Relaxed surfaces of Nb2O5 (P64)

Miller indices refer to the conventional cell with roughly a = 15.3 Å, c = 3.1 Å. A slab's termination, or an adsorbate's site, needn't be the most stable one. Unless it was free, the lattice is the bulk crystal's, which may come from another functional.

A (13-41) slab (60 Nb and 150 O atoms), relaxed in r2SCAN with the first 119 atoms held:
210
Lattice="16.1469 0 0 5.9955 17.3628 0 0 0 30.131" pbc="T T F"
Nb 16.459 9.623 11.293
O 8.441 2.782 11.656
O 6.736 5.008 11.682
O 5.932 8.222 11.653
O 9.029 9.757 11.718
Nb 15.129 15.591 11.66
O 8.509 7.16 11.782
O 14.889 8.563 11.764
O 6.563 10.965 11.836
O 15.567 11.159 11.758
O 9.374 0.149 11.926
O 11.03 7.626 11.862
O 10.053 4.979 12.016
O 10.325 12.206 12.13
O 19.365 14.065 12.101
O 4.329 0.565 12.194
Nb 5.005 9.869 12.262
O 12.324 10.081 12.281
O 10.88 2.377 12.409
O 12.792 12.842 12.43
O 7.917 13.469 12.394
O 11.201 15.169 12.385
O 19.994 11.43 12.46
O 16.863 15.171 12.453
O 3.488 8.536 12.625
O 4.193 5.598 12.749
O 5.788 2.94 12.867
O 17.469 12.543 12.976
O 6.718 0.313 13.144
Nb 9.591 3.52 13.116
O 17.112 9.642 13.133
Nb 9.29 8.338 13.177
O 17.788 6.861 13.303
O 14.367 15.614 13.331
Nb 5.939 5.142 13.495
Nb 18.178 14.333 13.51
Nb 11.382 13.636 13.58
Nb 15.865 11.485 13.694
Nb 5.049 1.205 13.787
O 12.891 8.077 13.811
Nb 8.539 0.09 14.062
O 7.848 4.644 14.058
O 6.143 6.869 14.084
O 5.338 10.084 14.055
O 8.435 11.618 14.12
Nb 18.406 8.374 14.193
O 7.915 9.022 14.184
O 14.295 10.425 14.166
O 5.97 12.826 14.238
O 14.973 13.02 14.16
Nb 7.735 13.486 14.247
O 8.78 2.01 14.328
O 10.436 9.487 14.264
Nb 12.505 9.842 14.258
O 9.459 6.841 14.418
O 9.732 14.067 14.532
O 18.771 15.926 14.503
O 3.735 2.427 14.596
Nb 4.411 11.73 14.664
O 11.731 11.942 14.683
O 10.286 4.238 14.811
O 12.198 14.703 14.832
O 7.324 15.331 14.796
O 10.607 17.031 14.787
O 19.4 13.292 14.862
O 16.269 17.033 14.855
O 19.041 10.397 15.027
O 3.6 7.459 15.151
O 5.194 4.802 15.269
O 16.875 14.404 15.378
O 6.125 2.174 15.546
Nb 8.997 5.381 15.518
O 16.518 11.504 15.535
Nb 8.696 10.199 15.579
O 7.777 0.113 15.733
O 17.194 8.722 15.705
Nb 5.345 7.003 15.897
Nb 17.585 16.195 15.912
Nb 10.788 15.497 15.982
Nb 15.271 13.346 16.096
Nb 4.455 3.066 16.189
O 12.297 9.938 16.213
Nb 7.946 1.951 16.464
O 7.254 6.505 16.46
O 5.549 8.731 16.486
O 4.745 11.945 16.457
O 7.841 13.479 16.522
Nb 17.813 10.236 16.595
O 7.321 10.883 16.586
O 13.701 12.286 16.568
O 5.376 14.687 16.64
O 14.379 14.882 16.562
Nb 7.141 15.347 16.648
O 8.186 3.871 16.73
O 9.842 11.349 16.666
Nb 11.911 11.704 16.66
O 8.866 8.702 16.82
O 12.182 0.425 16.905
O 9.138 15.928 16.934
O 3.142 4.288 16.998
Nb 19.964 13.592 17.066
O 11.137 13.804 17.085
O 4.018 1.529 17.189
O 9.692 6.099 17.213
O 11.605 16.564 17.233
O 6.73 17.192 17.197
O 9.68 1.531 17.256
O 18.807 15.153 17.264
O 18.448 12.258 17.429
O 19.153 9.32 17.553
O 4.6 6.663 17.671
O 16.282 16.265 17.78
O 5.531 4.035 17.948
Nb 8.404 7.243 17.92
O 15.925 13.365 17.937
O 16.601 10.584 18.107
Nb 10.995 0.693 18.314
Nb 3.862 4.927 18.591
O 11.704 11.799 18.615
O 12.81 9.392 7.35
O 9.156 9.733 7.449
O 11.684 14.777 7.401
O 14.163 13.999 8.36
Nb 12.382 14.612 8.935
Nb 12.501 9.477 9.034
O 7.125 8.635 9.1
Nb 8.99 9.493 9.108
O 9.689 7.551 9.326
Nb 15.79 13.931 9.375
O 10.819 10.172 9.682
O 17.468 13.058 9.658
O 16.082 15.652 9.729
O 10.988 16.054 9.739
O 8.419 11.376 9.835
O 11.719 13.072 9.796
O 12.865 7.852 9.936
Nb 5.5 8.216 9.891
O 13.364 10.925 9.935
O 20.166 12.446 9.853
O 4.115 6.821 10.13
O 4.549 9.704 10.156
O 6.17 1.417 10.531
O 17.901 10.578 10.61
O 13.325 15.884 10.637
Nb 9.957 6.535 10.899
O 17.697 7.719 10.878
Nb 18.847 12.445 10.909
O 14.997 13.667 10.981
Nb 12.031 11.708 11.165
Nb 11.671 16.715 11.246
Nb 6.732 3.02 11.262
Nb 8.377 11.56 11.642
Nb 2.965 6.894 11.663
O 13.538 5.959 11.937
Nb 13.23 7.633 11.873
Nb 8.267 12.134 17.797
O 7.181 2.066 18.191
Nb 4.734 8.771 18.171
Nb 4.212 0.022 18.29
Nb 14.706 15.073 18.473
O 6.59 8.042 18.693
O 13.269 13.935 18.736
O 7.198 15.209 18.846
O 8.316 10.429 18.885
O 20.351 13.869 18.868
O 7.828 5.576 19.023
Nb 17.196 12.11 19.008
Nb 11.326 13.548 19
O 6.718 12.492 19.051
O 9.42 12.921 19.061
Nb 6.539 16.909 19.081
Nb 6.977 3.974 19.183
O 2.565 0.059 19.295
O 10.202 15.448 19.363
O 20.899 16.564 19.434
O 5.297 9.877 19.527
O 17.896 13.973 19.539
Nb 19.233 15.462 19.489
O 18.2 16.984 19.475
O 11.146 2.211 19.722
O 2.606 4.731 19.738
O 5.288 0.317 19.829
O 9.315 0.416 19.817
O 13.515 16.134 19.822
O 8.736 8.066 19.854
Nb 7.416 9.332 19.936
O 18.612 11.275 20.093
O 5.526 4.533 20.182
O 15.753 15.161 20.152
O 8.278 3.111 20.561
O 16.26 12.565 20.646
Nb 8.637 15.646 20.688
Nb 9.659 1.954 20.779
O 11.775 14.239 20.814
Nb 6.796 12.515 20.866
Nb 11.778 16.118 20.902
O 7.118 16.635 21.038
O 7.986 13.938 21.333
O 18.789 15.229 21.336
O 7.298 10.793 21.356
Nb 17.144 14.133 21.397
Nb 14.865 16.446 21.442
O 5.084 12.706 21.532
Nb 19.486 11.766 21.686
O 9.988 16.188 21.839
O 13.114 16.457 22.248
O 9.523 0.726 22.259
O 18.148 12.88 22.477
O 15.936 15.269 22.495
O 19.718 10.374 22.639

A (31-41) slab (60 Nb and 150 O atoms), relaxed in r2SCAN with the first 126 atoms held:
210
Lattice="16.1469 0 0 -5.9955 17.3628 0 0 0 30.6516" pbc="T T F"
O 0.325 13.538 11.333
O 10.808 6.738 11.351
O 5.069 4.935 11.506
O 8.637 0.094 11.715
Nb 6.816 1.039 11.728
O 9.746 4.332 11.659
Nb 2.234 12.869 11.675
O 1.647 8.455 11.796
O 3.979 12.033 11.93
O 0.422 6.087 12.096
O 7.578 2.651 12.167
O 8.837 8.478 12.154
O 10.835 10.581 12.194
O 14.621 4.14 12.258
O 7.565 5.963 12.265
O 4.09 9.318 12.342
Nb -1.711 9.902 12.289
Nb -0.825 14.768 12.412
Nb 5.319 10.877 12.578
Nb 10.306 0.495 12.739
Nb 11.156 5.247 12.716
Nb -1.344 5.93 12.737
O 3.138 6.575 12.702
O 3.173 3.708 12.762
Nb 7.267 7.756 13.063
O -0.336 10.707 13.202
O -1.45 8.135 13.298
O 6.531 12.254 13.292
Nb 4.36 5.006 13.374
O 12.807 6.062 13.371
Nb 2.574 8.634 13.543
O 6.613 9.534 13.541
O 2.03 13.008 13.495
O -1.52 16.23 13.53
O -1.287 13.339 13.55
O 6.575 0.817 13.654
O -2.857 10.668 13.673
O 0.918 15.4 13.735
O 11.401 8.6 13.753
O 11.337 3.707 13.902
O 5.676 3.772 13.921
O 5.663 6.796 13.908
Nb 11.221 10.573 14.015
O 11.62 0.972 14.124
O 9.231 1.956 14.117
Nb 7.41 2.9 14.13
O 10.34 6.193 14.061
Nb 2.827 14.731 14.077
O 2.24 10.316 14.198
O 3.572 16.533 14.19
O 4.573 13.894 14.332
O 1.015 7.948 14.498
O 8.172 4.512 14.569
O 9.431 10.339 14.556
O 11.428 12.442 14.596
O -0.932 6.001 14.66
O 8.159 7.824 14.666
O 4.684 11.18 14.744
Nb -1.117 11.764 14.691
Nb -0.231 16.629 14.814
Nb 5.913 12.739 14.98
Nb 10.9 2.356 15.141
Nb 11.75 7.108 15.118
Nb -0.75 7.791 15.139
O 3.732 8.436 15.104
O 3.767 5.57 15.164
Nb 7.861 9.618 15.465
O 0.258 12.568 15.604
O -0.856 9.997 15.7
O 7.125 14.115 15.693
Nb 4.954 6.867 15.776
O 13.4 7.923 15.773
O 5.069 0.729 15.932
Nb 3.168 10.495 15.945
O 7.207 11.396 15.943
O 2.624 14.869 15.897
O -0.693 15.2 15.952
O 7.169 2.678 16.056
O -2.264 12.529 16.075
O 1.512 17.261 16.137
O 11.995 10.461 16.155
O 6.269 5.634 16.323
O 11.931 5.569 16.304
O 6.257 8.658 16.31
Nb 11.814 12.435 16.417
O 12.214 2.834 16.526
O 9.824 3.817 16.519
Nb 8.003 4.762 16.532
O 10.933 8.054 16.463
Nb 3.421 16.592 16.479
O 10.161 1.032 16.592
O 2.834 12.178 16.6
O 5.166 15.756 16.734
O 1.609 9.81 16.9
O 8.765 6.374 16.971
O 10.024 12.2 16.958
O -4.125 14.304 16.998
O -0.339 7.863 17.062
O 8.753 9.686 17.068
O 5.278 13.041 17.146
Nb -0.524 13.625 17.093
Nb 6.358 1.128 17.215
Nb 6.507 14.6 17.381
Nb 11.494 4.217 17.543
Nb 12.344 8.97 17.52
Nb -0.156 9.653 17.541
O 4.325 10.297 17.506
O 4.361 7.431 17.566
Nb 8.454 11.479 17.867
O 0.851 14.429 18.006
O -0.263 11.858 18.102
O 7.719 15.976 18.095
Nb 5.547 8.728 18.178
O -2.153 9.784 18.174
O 5.663 2.59 18.334
Nb 3.762 12.357 18.347
O 7.801 13.257 18.345
O 3.217 16.731 18.299
O -0.1 17.062 18.354
O 7.763 4.54 18.458
O -1.67 14.39 18.477
O 12.525 7.43 18.706
O 6.863 7.495 18.725
Nb -3.739 14.296 18.819
O 12.807 4.695 18.928
O 10.755 2.893 18.994
O 9.532 6.806 7.346
O 13.368 7.787 8.352
O 5.57 8.436 8.687
O -2.503 13.068 8.753
O -0.068 11.71 8.907
O 10.39 4.725 8.994
Nb 9.578 6.48 8.995
O 3.146 9.878 9.103
O 7.752 5.933 9.42
Nb 1.719 11.168 9.361
O 2.52 12.75 9.539
O 10.047 8.39 9.651
O 3.347 7.241 10.021
Nb -2.392 7.95 10.031
Nb 4.599 8.956 9.982
Nb -1.365 12.737 9.964
Nb 10.827 3.484 10.45
O 5.561 0.639 10.604
O -0.963 9.055 10.664
Nb 6.462 5.977 10.823
O 5.783 10.36 10.842
O -2.034 6.372 10.907
O -1.935 14.554 11.035
O 10.649 1.783 11.147
O 1.47 11.006 11.13
O -2.069 11.439 11.12
O 12.254 4.223 11.235
O 12.591 8.928 11.225
Nb 2.042 6.772 11.275
O 6.004 7.706 11.258
Nb 10.57 8.641 11.408
O 2.912 14.592 11.894
O 5.306 16.62 12.095
O 6.815 10.46 18.717
O -3.581 12.466 18.657
O 11.548 9.88 18.936
Nb 10.2 1.091 19.124
O 8.047 1.94 19.057
O 10.253 5.735 19.208
O 3.553 13.981 19.167
O 5.92 14.6 19.329
O 12.091 0.459 19.396
O 2.181 11.71 19.372
Nb 6.96 3.282 19.525
Nb 8.173 6.337 19.507
O 0.289 9.733 19.5
O 9.44 11.711 19.47
Nb -0.658 15.638 19.553
O 10.78 14.246 19.749
Nb 11.968 6.086 19.774
Nb 6.88 16.202 19.804
O 4.822 9.195 19.948
Nb 0.359 11.53 19.909
O -2.487 15.856 19.937
Nb -3.281 10.931 20.079
O 4.865 12.129 20.071
O 0.261 13.747 20.058
Nb 9.045 13.452 20.3
Nb 5.964 10.536 20.528
O -1.549 11.59 20.485
O 7.233 4.939 20.628
O 8.351 15.265 20.606
O 7.349 12.182 20.733
O 9.722 0.944 20.763
O 8.833 7.306 20.844
Nb 4.691 14.209 20.895
O 7.364 9.352 21.102
O 11.882 11.735 21.237
O 5.364 15.889 21.208
O -2.968 9.231 21.261
O 0.037 15.736 21.389
O 12.31 6.419 21.664
Nb 1.056 14.06 21.661
O 2.908 14.319 21.711
O 0.772 12.287 21.964
O 9.023 13.232 22.131
Nb 12.258 8.17 22.355
O 5.838 11.003 22.399
O 5.802 13.587 22.391
Nb 8.562 8.985 22.498
Nb 7.249 12.279 22.564
O 10.593 8.784 22.677
O 8.3 10.774 23.242
O 7.841 7.939 23.627
